Relaxed structures from a DFT study of one Y atom on free-standing graphene with a single C vacancy whose 3 rim atoms are replaced by N

They can include metastable forms and reference structures, such as a clean host or a free molecule. Learned potentials proposed many of the starting structures, and made any amorphous part.

A slab (C68N3Y, net moment 0.9 μB), relaxed in r2SCAN+rVV10:
72
Lattice="14.7285 0 0 -7.3642 12.7552 0 0 0 14" pbc="T T F"
C -2.459 5.67 6.039
C -0.001 5.675 6.022
C 2.456 5.671 6.047
C -1.232 6.379 6.001
C 1.229 6.379 6.009
C -3.684 7.792 6.041
C -1.23 7.794 5.976
C 1.228 7.794 5.992
C -2.457 8.5 6
C -0.002 8.503 5.975
C 2.454 8.5 6.034
C -2.45 9.917 6.018
C -0.001 9.922 5.989
C -1.227 10.631 6.004
C 1.223 10.631 6.029
C -1.227 12.048 6.04
C 4.915 0.002 6.091
C 7.363 0.003 6.061
C 9.811 0.002 6.13
C 4.9 1.418 6.139
C 7.363 1.419 6.1
C 6.13 2.127 6.119
C 8.593 2.127 6.132
C 3.678 3.536 6.144
C 6.135 3.543 6.133
C 8.59 3.543 6.139
C -1.233 3.562 6.146
C 1.23 3.564 6.144
C 4.907 4.248 6.123
C 9.818 4.248 6.128
C -0.001 4.268 6.1
C 2.458 4.256 6.101
C 7.362 4.252 6.137
C 12.266 4.256 6.102
C 4.91 5.668 6.109
C 7.362 5.669 6.145
C 9.816 5.668 6.101
C 3.683 6.376 6.07
C 6.138 6.38 6.143
C 8.586 6.381 6.134
C 11.041 6.376 6.054
C 3.68 7.792 6.074
C 4.906 8.497 6.145
C 9.818 8.496 6.107
C -4.896 9.908 6.146
C 2.448 9.917 6.062
C -3.671 10.622 6.095
C -3.665 12.039 6.134
C 1.224 12.048 6.064
C 9.825 1.418 6.166
C 3.662 2.116 6.202
C 11.063 2.115 6.223
C 11.048 3.536 6.153
C 6.14 7.801 6.181
C 8.585 7.801 6.164
C 7.362 8.524 6.239
C 4.892 9.906 6.198
C 3.666 10.62 6.152
C 3.662 12.04 6.188
C 2.421 1.4 6.312
C 12.303 1.4 6.335
C -1.205 2.163 6.313
C 1.202 2.161 6.304
C 7.362 9.957 6.35
C -6.094 10.633 6.319
C -4.892 12.715 6.301
C 4.888 12.716 6.344
C 6.093 10.632 6.354
N -0.001 1.548 6.486
N -6.021 11.98 6.491
N 6.023 11.982 6.529
Y 0.016 0.021 8.025

A slab (C68N3Y), relaxed in r2SCAN+rVV10:
72
Lattice="14.7285 0 0 -7.3642 12.7552 0 0 0 14" pbc="T T F"
N 13.368 1.459 5.595
C -1.277 2.404 6.269
C -1.211 3.596 7.037
C 1.3 3.534 7.135
C 1.311 2.137 7.169
C 0.038 4.255 7.159
C 2.505 1.425 7.317
C 3.742 2.125 7.349
C 3.736 3.547 7.336
C 2.513 4.261 7.26
C -2.438 4.229 7.437
C 0.028 5.656 7.37
C 2.498 5.671 7.376
C 1.256 6.364 7.421
C 4.941 0.003 7.494
C 4.958 1.419 7.455
C 6.179 2.128 7.527
C 6.181 3.548 7.542
C 4.96 4.261 7.461
C -2.436 5.652 7.517
C 4.952 5.678 7.521
C -1.207 6.359 7.454
C 3.717 6.378 7.489
C -1.214 7.778 7.516
C 1.242 7.773 7.509
C 0.01 8.484 7.527
C -3.649 12.045 7.526
C -1.212 12.039 7.545
C -4.873 12.734 7.507
C 7.393 1.411 7.605
C 7.405 4.255 7.635
C -3.661 6.373 7.623
C 6.176 6.394 7.629
C -3.67 7.797 7.63
C 3.703 7.79 7.588
C -2.441 8.494 7.577
C 2.465 8.481 7.579
C -2.441 9.91 7.574
C 0.003 9.902 7.566
C -3.662 10.629 7.595
C -1.217 10.618 7.557
C 1.224 10.61 7.627
C 0.01 12.746 7.598
C 8.619 2.116 7.697
C 8.626 3.536 7.698
C 11.09 3.504 7.694
C 9.865 4.232 7.69
C 7.397 5.677 7.652
C 9.847 5.664 7.653
C 8.619 6.39 7.676
C 6.168 7.816 7.708
C 8.607 7.82 7.708
C -4.896 8.521 7.68
C 4.926 8.502 7.701
C -4.897 9.948 7.669
C 2.444 9.89 7.659
C 1.218 12.025 7.669
N -6.062 12.087 7.697
C 9.829 1.395 7.821
C 7.383 8.557 7.766
C 4.897 9.904 7.829
C 3.655 10.591 7.794
C -6.108 10.715 7.755
C 2.432 12.731 7.799
C 7.372 9.996 7.861
C 3.619 11.991 7.899
C 11.081 2.069 7.956
C 6.094 10.653 7.994
C 4.804 12.675 8.2
C 12.222 1.326 8.321
N 5.996 11.963 8.278
Y -0.223 1.08 8.405

A slab (C68N3Y), relaxed in r2SCAN+rVV10:
72
Lattice="14.7285 0 0 -7.3642 12.7552 0 0 0 14" pbc="T T F"
N -1.185 2.148 5.389
C -1.218 2.888 6.305
Y -0.392 0.689 7.17
C -1.197 3.721 7.408
C 0.05 4.29 7.817
C 1.265 2.121 7.894
C 1.274 3.528 7.917
C -2.45 4.269 7.867
C 2.471 1.413 8.049
C 11.094 3.502 8.044
N -6.053 12.019 8.035
C 2.489 4.239 8.149
C -2.443 5.662 8.127
C -4.883 12.706 8.114
C 3.714 2.105 8.177
C 11.121 2.05 8.217
C 3.713 3.525 8.216
C 9.864 4.217 8.201
C 9.841 5.648 8.243
C 0.025 5.656 8.158
C -1.213 6.365 8.198
C -6.105 10.667 8.24
C 12.311 1.292 8.258
C 4.939 1.403 8.288
C 6.168 2.108 8.343
C 6.171 3.526 8.338
C 8.631 3.519 8.306
C 4.943 4.235 8.32
C 7.402 4.233 8.339
C 2.482 5.646 8.299
C 7.392 5.653 8.349
C 1.248 6.349 8.335
C -3.671 6.364 8.256
C 8.613 6.365 8.319
C -3.674 7.781 8.333
C -1.218 7.77 8.348
C 8.603 7.792 8.348
C -4.901 8.496 8.345
C -4.895 9.917 8.313
C -3.664 10.611 8.323
C -3.657 12.028 8.274
C -2.434 12.741 8.33
C 7.392 1.395 8.396
C 9.854 1.385 8.389
C 8.628 2.098 8.363
C 4.939 5.651 8.381
C 3.704 6.351 8.407
C 6.167 6.366 8.404
C -2.447 8.483 8.363
C 0.006 8.473 8.45
C 7.38 8.525 8.398
C -2.444 9.898 8.387
C 7.373 9.959 8.373
C -1.221 10.606 8.443
C -1.219 12.026 8.423
C 1.234 7.757 8.463
C 3.694 7.762 8.508
C 6.161 7.787 8.452
C 2.458 8.46 8.54
C 4.921 8.473 8.527
C -0.001 9.89 8.501
C 6.104 10.63 8.511
C 1.219 12.016 8.528
N 6.037 11.968 8.525
C 0.007 12.732 8.455
C 2.443 12.722 8.51
C 4.849 12.669 8.507
C 2.44 9.872 8.595
C 4.899 9.879 8.58
C 1.222 10.597 8.561
C 3.658 10.573 8.611
C 3.631 11.977 8.565

A slab (C68N3Y), relaxed in r2SCAN+rVV10:
72
Lattice="14.7285 0 0 -7.3642 12.7552 0 0 0 14" pbc="T T F"
N -0.979 1.87 5.772
Y 0.405 0.451 6.325
C 13.267 2.221 6.907
N 6.061 12.038 7.428
C 12.209 1.397 7.532
C -1.254 3.572 7.49
C 4.884 12.737 7.601
C -0.009 4.211 7.657
C -2.458 4.258 7.741
C 6.121 10.694 7.693
C 1.259 2.061 7.777
C 11.032 2.11 7.813
C 1.243 3.47 7.757
C 11.036 3.543 7.819
C 0.006 5.629 7.846
C 4.919 9.934 7.839
C 7.38 9.992 7.826
C 2.46 4.215 7.914
C 2.468 5.643 7.926
C -2.447 5.665 7.907
C 1.237 6.346 7.926
C -1.213 6.354 7.922
C 6.158 7.817 7.916
C 4.927 8.515 7.908
C 7.377 8.555 7.909
C 3.683 10.626 7.903
C 3.675 12.041 7.872
C 2.48 1.399 8.005
C 9.817 1.412 8.007
C 3.696 3.525 8.026
C 9.828 4.25 7.963
C 4.927 5.668 7.993
C 7.374 5.678 8.014
C 9.825 5.677 7.991
C -3.673 6.375 7.996
C 3.693 6.366 7.958
C 6.154 6.39 7.978
C 8.6 6.394 8.005
C -1.207 7.772 8.039
C 1.242 7.766 7.998
C 3.698 7.79 7.95
C 8.599 7.817 7.992
C 2.468 8.486 7.987
C 2.466 9.908 8.004
C -6.078 10.667 7.985
N -6.013 12.016 8.011
C 2.461 12.752 8.016
C 3.714 2.108 8.092
C 8.601 2.128 8.1
C 6.152 3.545 8.111
C 8.599 3.544 8.057
C 4.926 4.25 8.054
C 7.377 4.258 8.072
C -3.667 7.789 8.063
C -4.891 8.501 8.054
C -2.431 8.484 8.103
C 0.017 8.482 8.06
C -4.875 9.915 8.097
C 0.021 9.901 8.132
C 1.245 10.618 8.096
C 1.245 12.034 8.123
C -4.849 12.7 8.109
C 4.941 1.409 8.189
C 7.382 1.413 8.178
C 6.16 2.125 8.176
C -2.421 9.897 8.181
C -3.643 10.607 8.186
C -1.198 10.612 8.196
C -3.625 12.024 8.206
C -1.194 12.034 8.228
C -2.41 12.747 8.228
C 0.025 12.748 8.195

A slab (C68N3Y), relaxed in r2SCAN+rVV10:
72
Lattice="14.7285 0 0 -7.3642 12.7552 0 0 0 14" pbc="T T F"
N -0.543 2.037 5.523
C 13.222 1.795 6.132
C 12.16 1.3 6.916
N 6.019 12.008 7.244
C 4.816 12.637 7.151
C 11.031 2.107 7.355
C 9.812 1.41 7.531
C 6.102 10.667 7.523
C 3.612 11.992 7.464
C 2.42 12.737 7.548
C 11.085 3.508 7.633
C 4.901 9.914 7.607
C 3.653 10.596 7.61
C 8.604 2.128 7.705
C 8.618 3.544 7.721
C 9.857 4.235 7.712
C 4.922 8.508 7.744
C 7.363 10.01 7.747
C 1.214 12.034 7.721
C 7.365 0 7.815
C 7.381 1.417 7.809
C 7.394 4.264 7.799
C 7.39 5.683 7.806
C 9.844 5.668 7.795
C -3.657 6.368 7.837
C 6.167 6.398 7.823
C 8.617 6.395 7.806
C 3.696 7.795 7.835
C 6.16 7.825 7.773
C 8.603 7.826 7.823
C 2.458 8.485 7.844
C 7.376 8.568 7.782
C 2.44 9.897 7.753
C 1.222 10.616 7.786
C 6.167 2.132 7.893
C 6.17 3.555 7.875
C -2.391 4.199 7.896
C 4.948 4.265 7.937
C -2.427 5.637 7.896
C 4.943 5.682 7.89
C 3.706 6.383 7.916
C -3.672 7.794 7.869
C -1.218 7.781 7.943
C 1.236 7.777 7.925
C -4.899 8.523 7.854
C -2.442 8.497 7.913
C 0.005 8.49 7.924
C -2.441 9.914 7.929
C 0 9.908 7.88
C -4.902 9.953 7.905
C -1.22 10.624 7.909
C -6.112 10.724 7.913
C -1.218 12.047 7.901
C 4.933 0.007 7.967
C 4.948 1.423 7.978
C 3.722 3.55 8.037
C 0.016 5.65 8.045
C 2.485 5.674 8.008
C -1.211 6.357 7.974
C 1.244 6.366 7.999
C -3.666 10.634 7.951
C -3.658 12.047 8
C 3.729 2.131 8.063
C 2.496 4.259 8.089
N -6.08 12.081 8.095
C -4.887 12.733 8.092
C 2.498 1.433 8.15
C 1.306 2.143 8.231
C -1.195 3.487 8.189
C 1.283 3.539 8.198
C 0.004 4.235 8.178
Y 14.112 1.036 8.477

A slab (C68N3Y), relaxed in r2SCAN+rVV10:
72
Lattice="14.7285 0 0 -7.3642 12.7552 0 0 0 14" pbc="T T F"
N -1.034 1.93 5.182
C 12.798 1.683 5.902
C 12.049 1.262 6.992
N 5.986 11.983 7.405
C 4.788 12.617 7.396
Y -0.207 1.198 7.523
C 10.993 2.099 7.559
C 11.094 3.503 7.785
C 6.102 10.667 7.776
C 3.619 11.997 7.847
C 9.804 1.411 7.876
C -2.356 4.192 7.976
C 9.87 4.237 7.963
C 9.861 5.669 8.042
C 7.394 8.577 8.048
C 4.911 9.921 7.974
C 7.38 10.02 7.953
C 3.667 10.604 8.027
C 2.424 12.739 7.951
C 8.611 2.133 8.102
C 8.631 3.549 8.071
C -2.406 5.63 8.104
C -3.636 6.368 8.077
C 8.634 6.4 8.091
C -3.652 7.794 8.144
C 6.176 7.833 8.116
C 8.621 7.832 8.086
C -4.879 8.528 8.121
C 4.937 8.515 8.135
C -6.091 10.735 8.108
C -1.141 3.471 8.161
C 7.41 4.271 8.193
C 7.407 5.69 8.157
C -1.193 6.352 8.249
C 6.184 6.407 8.208
C -2.424 8.498 8.232
C 2.457 9.903 8.204
C -4.884 9.958 8.179
C 1.238 10.62 8.246
C 1.229 12.039 8.175
N -6.052 12.099 8.245
C 7.381 0.005 8.284
C 7.396 1.423 8.269
C 6.19 3.563 8.338
C 4.962 5.691 8.338
C -1.202 7.778 8.277
C 3.714 7.802 8.272
C 0.02 8.491 8.327
C 2.476 8.492 8.291
C -2.425 9.916 8.294
C 0.016 9.91 8.317
C -3.649 10.639 8.291
C -1.205 10.626 8.335
C 4.952 0.01 8.435
C 6.184 2.14 8.373
C 0.023 4.229 8.428
C 4.968 4.273 8.422
C 0.034 5.651 8.372
C 1.261 6.37 8.412
C 3.725 6.391 8.367
C 1.253 7.782 8.353
C -1.2 12.05 8.365
C -3.638 12.05 8.404
C 4.966 1.429 8.467
C 2.503 5.68 8.455
C -4.867 12.74 8.454
C 3.747 2.136 8.568
C 1.296 3.54 8.65
C 3.743 3.557 8.552
C 2.514 4.266 8.567
C 2.511 1.436 8.653
C 1.315 2.146 8.818

A slab (C68N3Y, net moment 1 μB), relaxed in r2SCAN+rVV10:
72
Lattice="14.7285 0 0 -7.3642 12.7552 0 0 0 14" pbc="T T F"
Y -6.87 12.489 6.061
N 6.04 11.992 7.127
N -0.002 1.529 7.158
C 12.301 1.401 7.253
C 11.061 2.116 7.339
C -1.207 2.151 7.271
C 4.899 12.724 7.254
C 9.815 0.003 7.425
C 9.825 1.419 7.392
C 8.593 2.127 7.429
C 1.196 2.158 7.395
C 8.59 3.543 7.425
C 11.047 3.536 7.393
C -1.232 3.557 7.403
C 9.818 4.248 7.425
C -0.002 4.267 7.445
C 7.362 4.252 7.441
C 12.268 4.253 7.432
C 7.363 5.67 7.447
C 4.894 9.909 7.425
C 3.667 10.623 7.422
C 6.093 10.639 7.363
C 3.668 12.042 7.384
C 7.365 0.002 7.507
C 2.411 1.39 7.513
C 4.9 1.416 7.525
C 7.363 1.418 7.476
C 3.661 2.113 7.496
C 6.132 2.126 7.488
C 3.677 3.533 7.48
C 6.135 3.542 7.46
C 1.229 3.562 7.456
C 4.908 4.246 7.47
C 2.459 4.256 7.498
C -2.456 5.668 7.489
C 0 5.674 7.5
C 2.457 5.67 7.514
C 4.911 5.667 7.472
C 9.817 5.668 7.465
C -1.23 6.378 7.518
C 1.231 6.378 7.525
C 3.685 6.376 7.501
C 6.14 6.38 7.454
C 8.588 6.381 7.468
C 11.045 6.375 7.499
C -3.678 7.789 7.548
C 1.23 7.793 7.538
C 3.682 7.791 7.5
C 6.142 7.803 7.452
C 8.587 7.802 7.498
C 2.456 8.499 7.514
C 4.907 8.497 7.471
C 7.365 8.527 7.465
C 2.45 9.918 7.485
C 7.365 9.97 7.483
C 1.226 10.63 7.512
C 1.227 12.047 7.486
C -1.226 7.792 7.561
C -4.905 8.496 7.552
C -2.45 8.496 7.588
C 0.003 8.501 7.56
C -4.892 9.905 7.644
C -2.445 9.914 7.633
C 0.003 9.919 7.56
C -1.22 10.628 7.593
C -1.221 12.045 7.561
C -2.447 12.753 7.574
C -6.098 10.635 7.689
C -3.66 10.615 7.689
C -3.66 12.037 7.659
C -4.896 12.715 7.707
N -6.064 12 7.939
